Relaxed structures from a DFT study of Ga on Si's site at the 90° Shockley partial in Si (Fd-3m)

They can include metastable forms and reference structures, such as a clean host or a free molecule. Learned potentials proposed many of the starting structures, and made any amorphous part.

The defect in the dipole's cell (GaSi575, charge -1), relaxed in r2SCAN:
576
Lattice="18.8602 -18.9094 0.0129 21.0645 18.9094 -0.0214 0 0 15.3992" pbc="T T T"
Si 19.641 -16.148 0.018
Si 21.829 -15.347 0.019
Si 15.071 -12.997 0.011
Si 21.738 -12.99 0.014
Si 17.291 -12.201 0.016
Si 23.922 -12.16 0.013
Si 10.548 -9.876 0.014
Si 17.264 -9.835 0.012
Si 23.899 -9.819 0.009
Si 19.489 -9.05 0.012
Si 19.522 -6.689 0.012
Si 26.129 -6.698 0.001
Si 8.259 -5.885 0.009
Si 15.07 -5.897 0.005
Si 21.75 -5.899 0.009
Si 28.34 -5.932 0.024
Si 28.387 -3.588 0.032
Si 15.169 -3.531 0.004
Si 21.858 -3.54 0.009
Si 3.678 -2.756 0.02
Si 17.443 -2.756 0.005
Si 24.092 -2.748 0.001
Si 17.74 -0.406 0.014
Si 1.08 0.398 0.03
Si 19.979 0.398 -0.005
Si 20.259 2.748 0.006
Si 34.025 2.713 -0.003
Si 7.339 2.791 0.001
Si 13.743 2.893 0.017
Si 22.508 3.543 0.006
Si 36.23 3.546 0.011
Si 15.952 3.603 0.007
Si 29.348 5.821 0.031
Si 16.015 5.939 0.01
Si 22.618 5.902 0.004
Si 31.604 6.63 -0.011
Si 18.226 6.709 0.004
Si 24.863 6.676 0.005
Si 24.892 9.044 0.003
Si 11.643 9.061 -0.008
Si 18.248 9.055 0.006
Si 13.849 9.823 0.027
Si 20.456 9.849 -0.001
Si 27.128 9.828 0.013
Si 20.421 12.204 -0.003
Si 27.101 12.203 0.001
Si 16.023 12.935 -0.007
Si 22.63 12.995 -0.005
Si 22.535 15.354 -0.007
Si 18.104 16.135 -0.009
Si 3.346 -0.397 0.081
Si 7.629 0.428 0.071
Si 29.304 3.436 0.057
Si 13.827 12.155 0.06
Si 30.602 -2.87 0.169
Si 13.348 0.611 0.263
Si 31.141 -0.632 0.657
Si 11.134 0.615 1.254
Si 33.341 -0.613 1.662
Si 11.719 -3.426 1.806
Si 10.577 2.867 1.76
Si 16.332 -16.144 1.944
Si 18.53 -15.344 1.947
Si 18.424 -12.987 1.938
Si 25.024 -12.959 1.923
Si 13.893 -12.259 1.934
Si 20.63 -12.196 1.937
Si 13.892 -9.866 1.928
Si 20.599 -9.84 1.933
Si 27.187 -9.819 1.908
Si 16.131 -9.063 1.938
Si 29.405 -9.096 1.928
Si 9.43 -9.045 1.94
Si 22.807 -9.04 1.935
Si 29.402 -6.777 1.935
Si 16.167 -6.687 1.941
Si 22.837 -6.69 1.933
Si 9.435 -6.64 1.929
Si 18.414 -5.907 1.938
Si 25.052 -5.906 1.927
Si 11.686 -5.825 1.869
Si 25.145 -3.554 1.928
Si 4.832 -3.534 1.949
Si 18.52 -3.543 1.941
Si 33.751 -2.902 1.93
Si 20.772 -2.751 1.931
Si 14.057 -2.702 1.908
Si 21.048 -0.399 1.914
Si 27.619 -0.425 1.882
Si 23.319 0.392 1.864
Si 37.71 0.403 1.915
Si 23.609 2.743 1.926
Si 4.076 2.762 1.934
Si 16.965 2.754 1.937
Si 32.724 3.378 1.914
Si 19.191 3.545 1.934
Si 25.896 3.49 1.92
Si 6.227 3.608 1.905
Si 12.711 3.729 1.921
Si 32.717 5.794 1.913
Si 19.296 5.9 1.93
Si 25.987 5.868 1.922
Si 12.734 6.036 1.932
Si 14.949 6.737 1.936
Si 21.521 6.697 1.928
Si 8.342 6.768 1.863
Si 28.262 9.034 1.943
Si 14.954 9.064 1.947
Si 21.555 9.057 1.927
Si 17.154 9.845 1.932
Si 23.78 9.846 1.925
Si 17.118 12.187 1.931
Si 23.754 12.211 1.924
Si 19.309 12.989 1.924
Si 25.978 13.01 1.926
Si 19.21 15.339 1.916
Si 21.395 16.144 1.917
Si 21.08 18.503 1.928
Si 31.598 -6.021 2.028
Si 27.361 -2.782 1.957
Si 7.056 -2.706 1.956
Si 14.529 -0.374 2.01
Si 4.478 0.415 2.001
Si 16.747 0.4 1.961
Si 30.363 2.656 2.026
Si 28.248 6.64 1.959
Si 31.58 -3.7 2.097
Si 6.791 -0.339 2.107
Si 29.818 0.34 2.313
Si 11.233 -0.343 3.462
Si 34.249 0.334 3.677
Si 9.468 3.684 3.695
Si 26.09 -9.067 3.84
Si 12.774 -9.035 3.845
Si 12.792 -6.634 3.824
Si 24.079 -2.756 3.849
Si 10.658 -2.649 3.753
Si 24.299 -0.402 3.824
Si 36.563 -0.416 3.785
Si 1.103 0.406 3.847
Si 26.518 0.371 3.774
Si 33.979 2.703 3.817
Si 13.683 2.781 3.828
Si 22.513 3.54 3.849
Si 36.206 3.528 3.833
Si 22.626 5.905 3.849
Si 9.45 6.008 3.765
Si 31.606 6.628 3.849
Si 24.874 6.684 3.843
Si 24.908 9.061 3.846
Si 20.412 12.195 3.849
Si 27.143 12.256 3.848
Si 22.619 12.987 3.846
Si 22.517 15.343 3.842
Si 18.107 16.146 3.84
Si 19.651 -16.144 3.871
Si 21.835 -15.341 3.872
Si 15.061 -13.014 3.855
Si 21.735 -12.99 3.863
Si 17.285 -12.215 3.86
Si 23.927 -12.193 3.858
Si 10.545 -9.876 3.861
Si 17.262 -9.85 3.858
Si 23.892 -9.849 3.856
Si 19.487 -9.06 3.858
Si 19.522 -6.7 3.857
Si 26.096 -6.74 3.851
Si 28.311 -6.038 3.855
Si 15.054 -5.872 3.863
Si 21.747 -5.903 3.856
Si 8.322 -5.804 3.863
Si 28.334 -3.73 3.864
Si 34.817 -3.614 3.882
Si 15.128 -3.494 3.87
Si 21.852 -3.548 3.852
Si 8.309 -3.389 3.854
Si 3.653 -2.764 3.864
Si 17.422 -2.744 3.867
Si 3.334 -0.404 3.871
Si 17.723 -0.394 3.922
Si 13.43 0.424 3.901
Si 19.995 0.396 3.873
Si 20.265 2.748 3.858
Si 26.984 2.701 3.874
Si 7.296 2.893 3.856
Si 15.898 3.552 3.857
Si 29.352 5.818 3.912
Si 15.992 5.904 3.86
Si 18.207 6.686 3.853
Si 11.642 6.773 3.853
Si 18.237 9.036 3.852
Si 11.639 9.092 3.86
Si 13.858 9.812 3.882
Si 20.444 9.838 3.852
Si 27.147 9.866 3.856
Si 13.844 12.132 3.916
Si 16.021 12.953 3.865
Si 30.468 -2.87 4.026
Si 29.327 3.416 3.981
Si 7.703 0.603 4.123
Si 29.911 -0.616 4.525
Si 9.907 0.607 5.124
Si 27.697 -0.612 5.523
Si 10.444 2.851 5.628
Si 11.709 -3.436 5.739
Si 33.413 -0.429 5.716
Si 37.694 0.396 5.705
Si 8.357 6.75 5.715
Si 21.1 18.512 5.743
Si 16.296 -16.154 5.785
Si 18.506 -15.357 5.792
Si 18.412 -12.998 5.789
Si 25.024 -12.943 5.796
Si 13.937 -12.211 5.782
Si 20.621 -12.207 5.788
Si 20.588 -9.851 5.786
Si 13.913 -9.834 5.769
Si 27.195 -9.827 5.761
Si 9.429 -9.05 5.788
Si 22.796 -9.058 5.78
Si 29.401 -9.064 5.796
Si 16.149 -9.05 5.781
Si 16.181 -6.682 5.778
Si 22.819 -6.712 5.782
Si 29.399 -6.742 5.804
Si 9.432 -6.649 5.785
Si 31.603 -6 5.846
Si 18.425 -5.906 5.781
Si 25.029 -5.941 5.776
Si 11.68 -5.834 5.763
Si 25.093 -3.605 5.779
Si 4.816 -3.547 5.78
Si 18.534 -3.547 5.779
Si 27.303 -2.894 5.77
Si 20.784 -2.751 5.78
Si 33.704 -2.793 5.785
Si 7.027 -2.708 5.771
Si 14.017 -2.697 5.818
Si 21.066 -0.401 5.791
Si 4.319 0.409 5.822
Si 16.588 0.405 5.846
Si 23.305 0.403 5.773
Si 16.948 2.748 5.785
Si 4.083 2.774 5.783
Si 23.597 2.754 5.78
Si 19.18 3.538 5.777
Si 25.872 3.525 5.779
Si 32.857 3.502 5.783
Si 6.239 3.631 5.801
Si 12.657 3.583 5.755
Si 12.702 5.928 5.763
Si 19.293 5.897 5.777
Si 25.971 5.893 5.778
Si 32.78 5.877 5.772
Si 14.915 6.692 5.786
Si 21.52 6.689 5.773
Si 28.229 6.663 5.807
Si 14.938 9.031 5.802
Si 21.553 9.049 5.774
Si 28.255 9.05 5.786
Si 17.145 9.815 5.778
Si 23.779 9.836 5.771
Si 17.121 12.156 5.775
Si 23.749 12.201 5.768
Si 19.305 12.988 5.773
Si 25.969 12.999 5.77
Si 19.213 15.346 5.767
Si 21.401 16.148 5.768
Si 31.579 -3.677 5.9
Si 6.527 -0.374 5.883
Si 14.265 -0.336 5.947
Si 30.631 2.679 5.886
Si 31.228 0.37 6.178
Si 9.813 -0.374 7.309
Si 26.782 0.332 7.543
Si 10.408 -2.682 7.596
Si 24.457 -0.408 7.641
Si 34.514 0.373 7.606
Si 9.465 3.676 7.588
Si 9.442 5.999 7.642
Si 19.645 -16.148 7.715
Si 21.832 -15.347 7.717
Si 15.069 -12.998 7.714
Si 21.739 -12.989 7.713
Si 17.291 -12.203 7.716
Si 23.924 -12.16 7.712
Si 10.547 -9.869 7.716
Si 17.262 -9.837 7.712
Si 23.9 -9.818 7.708
Si 12.783 -9.055 7.697
Si 19.487 -9.051 7.711
Si 26.107 -9.036 7.686
Si 12.814 -6.669 7.674
Si 19.521 -6.691 7.711
Si 26.13 -6.696 7.701
Si 8.259 -5.884 7.709
Si 15.07 -5.897 7.705
Si 21.749 -5.9 7.708
Si 28.342 -5.929 7.724
Si 28.388 -3.584 7.733
Si 34.806 -3.632 7.687
Si 8.184 -3.511 7.698
Si 15.169 -3.531 7.704
Si 21.856 -3.541 7.709
Si 3.678 -2.755 7.72
Si 17.443 -2.757 7.705
Si 24.091 -2.751 7.702
Si 17.739 -0.408 7.713
Si 36.723 -0.408 7.665
Si 1.082 0.398 7.73
Si 19.978 0.397 7.695
Si 20.252 2.747 7.703
Si 27.022 2.695 7.666
Si 34.01 2.708 7.718
Si 7.341 2.791 7.702
Si 13.741 2.893 7.717
Si 29.335 3.427 7.74
Si 22.499 3.544 7.701
Si 36.223 3.546 7.705
Si 15.95 3.603 7.708
Si 29.358 5.827 7.72
Si 16.015 5.938 7.711
Si 22.615 5.903 7.702
Si 31.608 6.638 7.699
Si 11.646 6.74 7.684
Si 18.225 6.708 7.704
Si 24.86 6.679 7.704
Si 24.891 9.047 7.701
Si 11.644 9.062 7.692
Si 18.248 9.054 7.706
Si 13.85 9.824 7.726
Si 20.455 9.849 7.699
Si 27.125 9.835 7.71
Si 20.421 12.205 7.697
Si 27.1 12.209 7.698
Si 16.021 12.942 7.69
Si 22.63 12.996 7.695
Si 22.535 15.355 7.693
Si 18.102 16.136 7.691
Si 3.347 -0.396 7.781
Si 7.63 0.428 7.771
Si 13.827 12.157 7.759
Si 30.601 -2.85 7.861
Si 13.348 0.611 7.963
Si 31.136 -0.604 8.369
Si 11.134 0.616 8.955
Si 33.342 -0.603 9.37
Si 11.719 -3.425 9.505
Si 10.578 2.867 9.46
Si 16.334 -16.143 9.637
Si 18.532 -15.343 9.639
Si 18.424 -12.987 9.638
Si 25.024 -12.958 9.623
Si 13.894 -12.257 9.639
Si 20.631 -12.196 9.636
Si 13.892 -9.864 9.63
Si 20.599 -9.84 9.633
Si 27.187 -9.818 9.608
Si 16.132 -9.063 9.639
Si 29.405 -9.094 9.627
Si 9.43 -9.044 9.643
Si 22.807 -9.04 9.634
Si 29.401 -6.775 9.635
Si 16.168 -6.686 9.641
Si 22.837 -6.69 9.632
Si 9.435 -6.639 9.629
Si 18.415 -5.907 9.637
Si 25.052 -5.906 9.627
Si 11.687 -5.824 9.568
Si 25.145 -3.554 9.629
Si 4.832 -3.534 9.649
Si 18.521 -3.543 9.64
Si 33.748 -2.895 9.632
Si 20.772 -2.751 9.631
Si 14.057 -2.702 9.608
Si 21.049 -0.399 9.613
Si 27.621 -0.425 9.589
Si 23.321 0.391 9.564
Si 37.709 0.404 9.616
Si 23.609 2.743 9.61
Si 4.076 2.762 9.633
Si 16.965 2.754 9.637
Si 32.726 3.381 9.639
Si 19.191 3.545 9.633
Si 25.895 3.491 9.607
Si 6.227 3.609 9.605
Si 12.711 3.729 9.622
Si 32.718 5.797 9.623
Si 19.297 5.9 9.629
Si 25.986 5.87 9.616
Si 12.734 6.036 9.632
Si 14.949 6.738 9.636
Si 21.521 6.697 9.628
Si 8.342 6.769 9.562
Si 28.262 9.036 9.63
Si 14.954 9.065 9.647
Si 21.555 9.057 9.627
Si 17.154 9.845 9.629
Si 23.78 9.846 9.625
Si 17.118 12.187 9.627
Si 23.754 12.211 9.623
Si 19.309 12.989 9.623
Si 25.978 13.01 9.626
Si 19.21 15.34 9.616
Si 21.395 16.144 9.616
Si 21.08 18.503 9.626
Si 31.595 -6.012 9.722
Si 27.361 -2.782 9.66
Si 7.056 -2.706 9.656
Si 14.53 -0.374 9.709
Si 4.478 0.415 9.701
Si 16.748 0.4 9.661
Si 30.365 2.66 9.731
Si 28.247 6.642 9.654
Si 31.575 -3.689 9.793
Si 6.791 -0.339 9.806
Si 29.816 0.346 10.037
Si 11.233 -0.343 11.163
Si 34.249 0.34 11.391
Si 9.468 3.684 11.395
Si 26.089 -9.069 11.54
Si 12.774 -9.033 11.547
Si 12.792 -6.633 11.524
Si 24.08 -2.754 11.549
Si 10.658 -2.65 11.453
Si 24.304 -0.399 11.524
Si 36.561 -0.415 11.485
Si 1.101 0.405 11.546
Si 26.52 0.381 11.477
Si 34.001 2.712 11.534
Si 13.684 2.781 11.528
Si 22.522 3.54 11.544
Si 36.219 3.53 11.526
Si 22.629 5.904 11.546
Si 9.45 6.008 11.464
Si 24.876 6.682 11.542
Si 24.91 9.059 11.544
Si 20.412 12.194 11.548
Si 27.145 12.251 11.546
Si 22.619 12.986 11.546
Si 22.517 15.342 11.541
Si 18.107 16.147 11.539
Si 19.648 -16.145 11.568
Si 21.833 -15.342 11.57
Si 15.065 -13.011 11.559
Si 21.734 -12.991 11.562
Si 17.287 -12.213 11.56
Si 23.926 -12.193 11.557
Si 10.546 -9.88 11.562
Si 23.89 -9.85 11.556
Si 17.264 -9.847 11.559
Si 19.489 -9.059 11.558
Si 19.524 -6.698 11.557
Si 26.094 -6.742 11.551
Si 28.307 -6.04 11.556
Si 15.054 -5.87 11.564
Si 21.748 -5.902 11.556
Si 8.322 -5.806 11.563
Si 28.333 -3.733 11.566
Si 34.819 -3.618 11.579
Si 15.129 -3.493 11.569
Si 21.854 -3.546 11.552
Si 8.309 -3.39 11.554
Si 3.653 -2.765 11.564
Si 17.423 -2.743 11.567
Si 3.333 -0.405 11.57
Si 17.725 -0.393 11.621
Si 13.43 0.424 11.601
Si 19.997 0.396 11.572
Si 20.271 2.748 11.554
Si 26.977 2.714 11.554
Si 7.295 2.893 11.557
Si 15.9 3.552 11.558
Si 29.341 5.817 11.597
Si 15.992 5.904 11.56
Si 31.602 6.624 11.558
Si 18.208 6.687 11.553
Si 11.642 6.773 11.553
Si 18.237 9.037 11.551
Si 11.638 9.093 11.56
Si 13.856 9.816 11.579
Si 20.445 9.838 11.552
Si 27.15 9.859 11.554
Si 13.841 12.138 11.612
Si 16.021 12.951 11.561
Si 30.464 -2.871 11.723
Si 29.295 3.432 11.662
Si 7.703 0.603 11.823
Si 29.935 -0.618 12.246
Si 9.906 0.607 12.824
Si 27.71 -0.601 13.223
Si 10.444 2.851 13.328
Si 11.71 -3.436 13.438
Si 33.414 -0.454 13.42
Si 37.694 0.396 13.406
Si 8.356 6.749 13.414
Si 21.099 18.511 13.443
Si 16.299 -16.153 13.486
Si 18.507 -15.357 13.492
Si 18.412 -12.997 13.489
Si 25.023 -12.944 13.496
Si 13.942 -12.193 13.481
Si 20.621 -12.207 13.488
Si 20.588 -9.851 13.486
Si 13.923 -9.823 13.469
Si 27.194 -9.828 13.46
Si 9.429 -9.052 13.488
Si 22.796 -9.057 13.48
Si 29.4 -9.065 13.495
Si 16.155 -9.04 13.481
Si 9.433 -6.651 13.485
Si 16.186 -6.675 13.478
Si 22.82 -6.711 13.482
Si 29.398 -6.743 13.503
Si 31.603 -6 13.545
Si 18.429 -5.901 13.481
Si 25.03 -5.938 13.476
Si 11.68 -5.834 13.462
Si 4.816 -3.551 13.48
Si 25.097 -3.602 13.479
Si 18.537 -3.543 13.479
Si 27.306 -2.885 13.469
Si 33.714 -2.807 13.486
Si 7.026 -2.709 13.47
Si 14.018 -2.696 13.518
Si 20.786 -2.748 13.479
Si 21.069 -0.399 13.49
Si 4.317 0.408 13.522
Si 16.59 0.406 13.545
Si 23.307 0.406 13.472
Si 16.954 2.748 13.484
Si 4.079 2.773 13.482
Si 23.602 2.756 13.479
Si 19.188 3.538 13.476
Si 25.876 3.525 13.478
Si 32.876 3.511 13.475
Si 6.235 3.63 13.5
Si 12.657 3.583 13.454
Si 12.702 5.928 13.463
Si 19.295 5.897 13.477
Si 25.974 5.892 13.478
Si 32.801 5.874 13.47
Si 14.915 6.694 13.485
Si 21.523 6.687 13.473
Si 28.232 6.658 13.507
Si 14.937 9.033 13.5
Si 21.555 9.048 13.473
Si 28.257 9.043 13.486
Si 17.145 9.814 13.477
Si 23.781 9.833 13.471
Si 17.121 12.155 13.473
Si 23.749 12.199 13.468
Si 19.305 12.988 13.472
Si 25.971 12.994 13.47
Si 19.214 15.345 13.466
Si 21.401 16.148 13.467
Si 31.581 -3.679 13.598
Si 6.525 -0.374 13.583
Si 14.266 -0.335 13.646
Ga 30.62 2.69 13.579
Si 31.26 0.361 13.891
Si 9.813 -0.374 15.009
Si 26.78 0.343 15.239
Si 10.407 -2.682 15.296
Si 24.459 -0.405 15.34
Si 34.515 0.371 15.299
Si 9.463 3.676 15.287
Si 9.441 5.998 15.341
Si 12.783 -9.055 15.395
Si 26.106 -9.037 15.386
Si 12.814 -6.67 15.374
Si 34.811 -3.642 15.387
Si 8.184 -3.512 15.398
Si 36.722 -0.41 15.365
Si 27.014 2.707 15.383
Si 11.646 6.739 15.383
